Relaxed crystal structures

Mg3P2 (Ia-3), no spin, relaxed in r2SCAN+rVV10:
{"group": "Ia-3", "cell": {"a": 11.986}, "sites": [["Mg", "48e", 0.3864, 0.1463, 0.3798], ["P", "8b", 0.25, 0.25, 0.25], ["P", "24d", 0.9762, 0, 0.25]]}

AlP (F-43m), no spin, relaxed in r2SCAN+rVV10:
{"group": "F-43m", "cell": {"a": 5.47}, "sites": [["Al", "4a", 0, 0, 0], ["P", "4c", 0.25, 0.25, 0.25]]}
